Relaxed crystal structures

AlZrMoS5 (Pca21), relaxed in r2SCAN+rVV10:
{"group": "Pca2_1", "cell": {"a": 6.246, "b": 3.609, "c": 29.564}, "sites": [["Al", "4a", 0.0877, 0.2469, 0], ["Zr", "4a", 0.0877, 0.2496, 0.1849], ["Mo", "4a", 0.0831, 0.2942, 0.3765], ["S", "4a", 0.0789, 0.2505, 0.7342], ["S", "4a", 0.0791, 0.2533, 0.5325], ["S", "4a", 0.0877, 0.2202, 0.9257], ["S", "4a", 0.2456, 0.7501, 0.6343], ["S", "4a", 0.2485, 0.7845, 0.8322]]}

AlZrMoS5 (R-3m), relaxed in r2SCAN+rVV10:
{"group": "R-3m", "cell": {"a": 7.094, "c": 86.64}, "sites": [["Al", "9e", 0.5, 0, 0], ["Al", "3b", 0, 0, 0.5], ["Al", "6c", 0, 0, 0.0252], ["Al", "6c", "1/3", "2/3", 0.0883], ["Mo", "6c", "2/3", "1/3", 0.0376], ["Mo", "18h", 0.8005, 0.1995, 0.0631], ["Zr", "6c", 0, 0, 0.0996], ["Zr", "18h", 0.1652, 0.8348, 0.1338], ["S", "6c", "1/3", "2/3", 0.0135], ["S", "18h", 0.8237, 0.1763, 0.0169], ["S", "6c", 0, 0, 0.0511], ["S", "18h", 0.4907, 0.5093, 0.0481], ["S", "6c", "2/3", "1/3", 0.0825], ["S", "18h", 0.1611, 0.8389, 0.0795], ["S", "6c", "1/3", "2/3", 0.115], ["S", "18h", 0.8321, 0.1679, 0.1157], ["S", "6c", 0, 0, 0.1507], ["S", "18h", 0.4965, 0.5035, 0.1505]]}

AlZrMoS5 (P3), relaxed in r2SCAN+rVV10:
{"group": "P3", "cell": {"a": 6.32, "c": 18.632}, "sites": [["S", "1a", 0, 0, 0.0061], ["S", "1b", "1/3", "2/3", 0], ["S", "1c", "2/3", "1/3", 0.0052], ["Zr", "3d", 0.6573, -0.0084, 0.0811], ["S", "3d", 0.3195, 0.0122, 0.1679], ["Al", "1a", 0, 0, 0.259], ["Zr", "1b", "1/3", "2/3", 0.2297], ["S", "3d", 0.6727, 0.0094, 0.3115], ["Al", "3d", 0.6677, -0.0027, 0.4284], ["S", "3d", 0.3355, 0.0016, 0.4793], ["S", "1a", 0, 0, 0.6628], ["S", "3d", 0.5012, -0.0002, 0.6634], ["Mo", "1b", "1/3", "2/3", 0.7472], ["Mo", "3d", 0.8339, 0.1674, 0.7468], ["S", "1a", 0, 0, 0.83], ["S", "3d", 0.5006, 0.0002, 0.831]]}

AlZrMoS5 (R3m), relaxed in r2SCAN+rVV10:
{"group": "R3m", "cell": {"a": 7.105, "c": 86.381}, "sites": [["Al", "9b", 0.4917, 0.5083, 0], ["S", "3a", "1/3", "2/3", 0.0149], ["S", "9b", 0.8198, 0.1802, 0.0166], ["Al", "3a", 0, 0, 0.0242], ["Mo", "3a", "2/3", "1/3", 0.0377], ["S", "9b", 0.4894, 0.5106, 0.0481], ["S", "3a", 0, 0, 0.0503], ["Mo", "9b", 0.803, 0.197, 0.0627], ["S", "9b", 0.1554, 0.8446, 0.0796], ["S", "3a", "2/3", "1/3", 0.0815], ["Al", "3a", "1/3", "2/3", 0.0877], ["Mo", "3a", 0, 0, 0.1007], ["S", "9b", 0.8247, 0.1753, 0.1114], ["S", "3a", "1/3", "2/3", 0.114], ["Mo", "9b", 0.1339, 0.8661, 0.1264], ["S", "9b", 0.4944, 0.5056, 0.1427], ["S", "3a", 0, 0, 0.1458], ["Al", "3a", "2/3", "1/3", 0.1515], ["Zr", "3a", "1/3", "2/3", 0.1629], ["S", "3a", "2/3", "1/3", 0.1784], ["S", "9b", 0.1655, 0.8345, 0.179], ["Zr", "9b", 0.4978, 0.5022, 0.197], ["S", "3a", "1/3", "2/3", 0.2142], ["S", "9b", 0.8348, 0.1652, 0.2137], ["Zr", "3a", "2/3", "1/3", 0.2313], ["S", "9b", 0.4995, 0.5005, 0.2488], ["S", "3a", 0, 0, 0.2489], ["Zr", "9b", 0.8337, 0.1663, 0.2659], ["S", "3a", "2/3", "1/3", 0.2841], ["S", "9b", 0.1622, 0.8378, 0.2838], ["Al", "3a", "1/3", "2/3", 0.2923], ["Al", "3a", "2/3", "1/3", 0.3128], ["S", "3a", "1/3", "2/3", 0.3188], ["S", "9b", 0.8423, 0.1577, 0.3174]]}

AlZrMoS5 (C2/m), relaxed in r2SCAN+rVV10:
{"group": "C2/m", "cell": {"a": 12.239, "b": 7.138, "c": 29.335, "beta": 98.63}, "sites": [["Zr", "2b", 0, 0.5, 0], ["Al", "4e", 0.25, 0.25, 0], ["Zr", "2d", 0, 0.5, 0.5], ["Al", "4i", 0.0234, 0, 0.0782], ["Al", "4i", 0.4281, 0, 0.2664], ["Mo", "4i", 0.705, 0, 0.1127], ["Mo", "4i", 0.8654, 0, 0.1905], ["Mo", "8j", 0.6665, 0.1976, 0.1903], ["Zr", "4i", 0.1104, 0, 0.298], ["Al", "4i", 0.3, 0, 0.3975], ["Zr", "8j", 0.0577, 0.2449, 0.3994], ["S", "4i", 0.3403, 0, 0.0437], ["S", "4i", 0.8384, 0, 0.0499], ["S", "8j", 0.6094, 0.2465, 0.052], ["S", "4i", 0.0526, 0, 0.1544], ["S", "4i", 0.5408, 0, 0.145], ["S", "8j", 0.8049, 0.2606, 0.145], ["S", "4i", 0.7532, 0, 0.2491], ["S", "4i", 0.2465, 0, 0.2376], ["S", "8j", 1.0035, 0.2422, 0.2392], ["S", "4i", 0.4496, 0, 0.3455], ["S", "4i", 0.9552, 0, 0.3453], ["S", "8j", 0.7094, 0.2553, 0.3481], ["S", "4i", 0.1607, 0, 0.4484], ["S", "4i", 0.6553, 0, 0.4499], ["S", "8j", 0.8987, 0.2596, 0.4444]]}

AlZrMoS5 (P1), relaxed in r2SCAN+rVV10:
{"group": "P1", "cell": {"a": 7.027, "b": 7.103, "c": 14.989, "alpha": 89.81, "beta": 89.8, "gamma": 119.72}, "sites": [["S", "1a", 0, 0, 0.012], ["S", "1a", 0.5104, -0.0198, 0.0236], ["S", "1a", 0.005, 0.5122, 0.9875], ["S", "1a", 0.4993, 0.4718, 1.0011], ["Mo", "1a", 0.1632, 0.3867, 0.0956], ["Mo", "1a", 0.6762, 0.765, 0.0959], ["Mo", "1a", 0.7231, 0.3675, 0.097], ["Mo", "1a", 0.1217, 0.7856, 0.0974], ["S", "1a", 0.334, 0.1722, 0.1775], ["S", "1a", 0.8432, 0.156, 0.1865], ["S", "1a", 0.3497, 0.6859, 0.191], ["S", "1a", 0.8359, 0.6432, 0.2037], ["Al", "1a", 0.3411, 0.1703, 0.3249], ["Al", "1a", 0.8462, 0.1728, 0.334], ["Al", "1a", 0.3423, 0.6694, 0.3396], ["Al", "1a", 0.841, 0.6634, 0.352], ["S", "1a", 0.1784, 0.3336, 0.4012], ["S", "1a", 0.6638, 0.3209, 0.404], ["S", "1a", 0.1844, 0.8468, 0.4039], ["S", "1a", 0.6762, 0.8418, 0.4053], ["S", "1a", 0.007, 0.0019, 0.603], ["S", "1a", 0.5075, 0.0016, 0.6034], ["S", "1a", 0.0076, 0.5024, 0.603], ["S", "1a", 0.5078, 0.5029, 0.603], ["Zr", "1a", 0.34, 0.1686, 0.7041], ["Zr", "1a", 0.8397, 0.1682, 0.7051], ["Zr", "1a", 0.34, 0.6688, 0.7054], ["Zr", "1a", 0.84, 0.6687, 0.7053], ["S", "1a", 0.1729, 0.3347, 0.8043], ["S", "1a", 0.6719, 0.3347, 0.8043], ["S", "1a", 0.1734, 0.8366, 0.8045], ["S", "1a", 0.6728, 0.8354, 0.805]]}

AlZrMoS5 (Imm2), relaxed in r2SCAN+rVV10:
{"group": "Imm2", "cell": {"a": 35.531, "b": 7.124, "c": 10.011}, "sites": [["Al", "4d", 0, 0.2215, 0.125], ["Al", "4c", 0.0448, 0, 0.9026], ["S", "4d", 0, 0.2399, 0.8924], ["S", "4c", 0.0483, 0, 0.1347], ["S", "4d", 0, 0.2499, 0.3742], ["S", "4c", 0.0521, 0, 0.6562], ["Zr", "8e", 0.1007, 0.2513, 0.6391], ["Zr", "4c", 0.0491, 0.5, 0.3842], ["Zr", "4c", 0.1524, 0.5, 0.3853], ["S", "8e", 0.1021, 0.2492, 0.387], ["S", "4c", 0.0506, 0.5, 0.6412], ["S", "4c", 0.1523, 0.5, 0.6379], ["Al", "4c", 0.1018, 0.5, 0.0135], ["S", "8e", 0.1028, 0.2267, 0.8984], ["S", "4c", 0.047, 0.5, 0.1285], ["S", "4c", 0.1569, 0.5, 0.1281], ["Mo", "8e", 0.2017, 0.1981, 0.1102], ["Mo", "4c", 0.1613, 0, 0.9172], ["Mo", "4c", 0.2395, 0, 0.9089], ["S", "8e", 0.2002, 0.2613, 0.8805], ["S", "4c", 0.15, 0, 0.1485], ["S", "4c", 0.2541, 0, 0.137], ["Al", "4c", 0.2053, 0, 0.5106], ["S", "8e", 0.2058, 0.2522, 0.3722], ["S", "4c", 0.1542, 0, 0.6507], ["S", "4c", 0.2548, 0, 0.6471]]}

AlZrMoS5 (I-4m2), relaxed in r2SCAN+rVV10:
{"group": "I-4m2", "cell": {"a": 7.086, "c": 50.136}, "sites": [["Zr", "8i", 0.2523, 0, 0.0251], ["S", "8i", 0, 0.2565, 0.025], ["S", "8i", 0.5, 0.2544, 0.0297], ["Zr", "8i", 0.5, 0.2635, 0.0813], ["Al", "8i", 0.2662, 0.5, 0.1307], ["S", "8i", 0.2393, 0.5, 0.0822], ["S", "8i", 0.5, 0.2625, 0.1312], ["Al", "4e", 0, 0, 0.1089], ["S", "8i", 0.2416, 0, 0.079], ["S", "8i", 0, 0.2678, 0.1333], ["Mo", "8i", 0, 0.2017, 0.184], ["Mo", "8i", 0.2039, 0, 0.2218], ["S", "8i", 0.2583, 0, 0.1759], ["S", "8i", 0, 0.2547, 0.2299], ["Al", "4e", 0.5, 0.5, 0.2029], ["S", "8i", 0.2242, 0.5, 0.179], ["S", "8i", 0.5, 0.227, 0.227]]}

AlZrMoS5 (R3m), no spin, relaxed in r2SCAN+rVV10:
{"group": "R3m", "cell": {"a": 7.078, "c": 86.944}, "sites": [["Al", "9b", 0.5013, 0.4987, 0], ["S", "3a", "1/3", "2/3", 0.0132], ["S", "9b", 0.8233, 0.1767, 0.0167], ["Al", "3a", 0, 0, 0.025], ["Mo", "3a", "2/3", "1/3", 0.0377], ["S", "9b", 0.4892, 0.5108, 0.0481], ["S", "3a", 0, 0, 0.0506], ["Mo", "9b", 0.8029, 0.1971, 0.0627], ["S", "9b", 0.1557, 0.8443, 0.0794], ["S", "3a", "2/3", "1/3", 0.0814], ["Al", "3a", "1/3", "2/3", 0.0878], ["Mo", "3a", 0, 0, 0.1003], ["S", "9b", 0.8252, 0.1748, 0.111], ["S", "3a", "1/3", "2/3", 0.1138], ["Mo", "9b", 0.1329, 0.8671, 0.1262], ["S", "9b", 0.4946, 0.5054, 0.1424], ["S", "3a", 0, 0, 0.1458], ["Al", "3a", "2/3", "1/3", 0.1512], ["Zr", "3a", "1/3", "2/3", 0.1623], ["S", "3a", "2/3", "1/3", 0.1779], ["S", "9b", 0.1653, 0.8347, 0.1785], ["Zr", "9b", 0.4978, 0.5022, 0.1963], ["S", "3a", "1/3", "2/3", 0.2135], ["S", "9b", 0.835, 0.165, 0.213], ["Zr", "3a", "2/3", "1/3", 0.2306], ["S", "9b", 0.4984, 0.5016, 0.248], ["S", "3a", 0, 0, 0.2473], ["Zr", "9b", 0.8371, 0.1629, 0.2648], ["S", "3a", "2/3", "1/3", 0.2825], ["S", "9b", 0.1631, 0.8369, 0.2828], ["Al", "3a", "2/3", "1/3", 0.3087], ["Al", "3a", 0, 0, 0.2972], ["S", "3a", "1/3", "2/3", 0.3195], ["S", "9b", 0.8432, 0.1568, 0.3163]]}

AlZrMoS5 (Cm), relaxed in r2SCAN+rVV10:
{"group": "Cm", "cell": {"a": 12.346, "b": 7.142, "c": 15.704, "beta": 112.83}, "sites": [["Al", "2a", 0, 0, 0], ["Al", "2a", 0.4277, 0, 0.845], ["Al", "4b", 0.044, 0.2439, 0.2402], ["Zr", "2a", 0.2421, 0, 0.424], ["Zr", "2a", 0.7186, 0, 0.4172], ["Zr", "4b", 0.2576, 0.2614, 0.0076], ["Mo", "2a", 0.0546, 0, 0.7658], ["Mo", "2a", 0.1183, 0, 0.6142], ["Mo", "4b", 0.4121, 0.2985, 0.61], ["S", "2a", 0.2083, 0, 0.0943], ["S", "2a", 0.273, 0, 0.8889], ["S", "2a", 0.3533, 0, 0.6893], ["S", "2a", 0.4459, 0, 0.5225], ["S", "2a", 0.4952, 0, 0.3034], ["S", "2a", 0.7275, 0, 0.1039], ["S", "2a", 0.7945, 0, 0.9031], ["S", "2a", 0.8493, 0, 0.7005], ["S", "2a", 0.9358, 0, 0.4956], ["S", "2a", 0.9968, 0, 0.3071], ["S", "4b", 0.0342, 0.2278, 0.8908], ["S", "4b", 0.1115, 0.2608, 0.7033], ["S", "4b", 0.189, 0.246, 0.5201], ["S", "4b", 0.2426, 0.2518, 0.3076], ["S", "4b", 0.4782, 0.2385, 0.0862]]}

AlZrMoS5 (R3m), relaxed in r2SCAN:
{"group": "R3m", "cell": {"a": 7.114, "c": 87.381}, "sites": [["Al", "9b", 0.5013, 0.4987, 0], ["S", "3a", "1/3", "2/3", 0.0129], ["S", "9b", 0.8236, 0.1764, 0.0167], ["Al", "3a", 0, 0, 0.025], ["Mo", "3a", "2/3", "1/3", 0.0377], ["S", "9b", 0.4901, 0.5099, 0.0481], ["S", "3a", 0, 0, 0.0506], ["Mo", "9b", 0.8027, 0.1973, 0.0626], ["S", "9b", 0.1558, 0.8442, 0.0794], ["S", "3a", "2/3", "1/3", 0.0812], ["Al", "3a", "1/3", "2/3", 0.0877], ["Mo", "3a", 0, 0, 0.1004], ["S", "9b", 0.8257, 0.1743, 0.1111], ["S", "3a", "1/3", "2/3", 0.1137], ["Mo", "9b", 0.1331, 0.8669, 0.126], ["S", "9b", 0.4947, 0.5053, 0.1423], ["S", "3a", 0, 0, 0.1453], ["Al", "3a", "2/3", "1/3", 0.151], ["Zr", "3a", "1/3", "2/3", 0.1621], ["S", "3a", "2/3", "1/3", 0.1777], ["S", "9b", 0.1665, 0.8335, 0.1784], ["Zr", "9b", 0.4978, 0.5022, 0.1961], ["S", "3a", "1/3", "2/3", 0.2131], ["S", "9b", 0.8334, 0.1666, 0.2128], ["Zr", "3a", "2/3", "1/3", 0.2305], ["S", "9b", 0.4999, 0.5001, 0.2481], ["S", "3a", 0, 0, 0.2476], ["Zr", "9b", 0.8371, 0.1629, 0.2648], ["S", "3a", "2/3", "1/3", 0.2825], ["S", "9b", 0.1618, 0.8382, 0.2828], ["Al", "3a", "2/3", "1/3", 0.3087], ["Al", "3a", 0, 0, 0.2972], ["S", "3a", "1/3", "2/3", 0.3197], ["S", "9b", 0.843, 0.157, 0.3163]]}

AlZrMoS5 (Cm), relaxed in r2SCAN:
{"group": "Cm", "cell": {"a": 12.426, "b": 7.175, "c": 15.822, "beta": 112.99}, "sites": [["Al", "2a", 0, 0, 0], ["Al", "2a", 0.4266, 0, 0.8444], ["Al", "4b", 0.0431, 0.2436, 0.24], ["Zr", "2a", 0.2399, 0, 0.4241], ["Zr", "2a", 0.7167, 0, 0.4176], ["Zr", "4b", 0.2569, 0.2616, 0.006], ["Mo", "2a", 0.0531, 0, 0.7653], ["Mo", "2a", 0.1159, 0, 0.6142], ["Mo", "4b", 0.4105, 0.2991, 0.6102], ["S", "2a", 0.2071, 0, 0.0913], ["S", "2a", 0.2725, 0, 0.8882], ["S", "2a", 0.3513, 0, 0.6894], ["S", "2a", 0.4424, 0, 0.523], ["S", "2a", 0.495, 0, 0.3022], ["S", "2a", 0.7247, 0, 0.1002], ["S", "2a", 0.7956, 0, 0.9036], ["S", "2a", 0.8488, 0, 0.7001], ["S", "2a", 0.9334, 0, 0.4966], ["S", "2a", 0.9961, 0, 0.306], ["S", "4b", 0.0334, 0.2285, 0.8904], ["S", "4b", 0.1091, 0.2592, 0.7026], ["S", "4b", 0.188, 0.2455, 0.5199], ["S", "4b", 0.2406, 0.2519, 0.309], ["S", "4b", 0.4769, 0.2411, 0.0866]]}
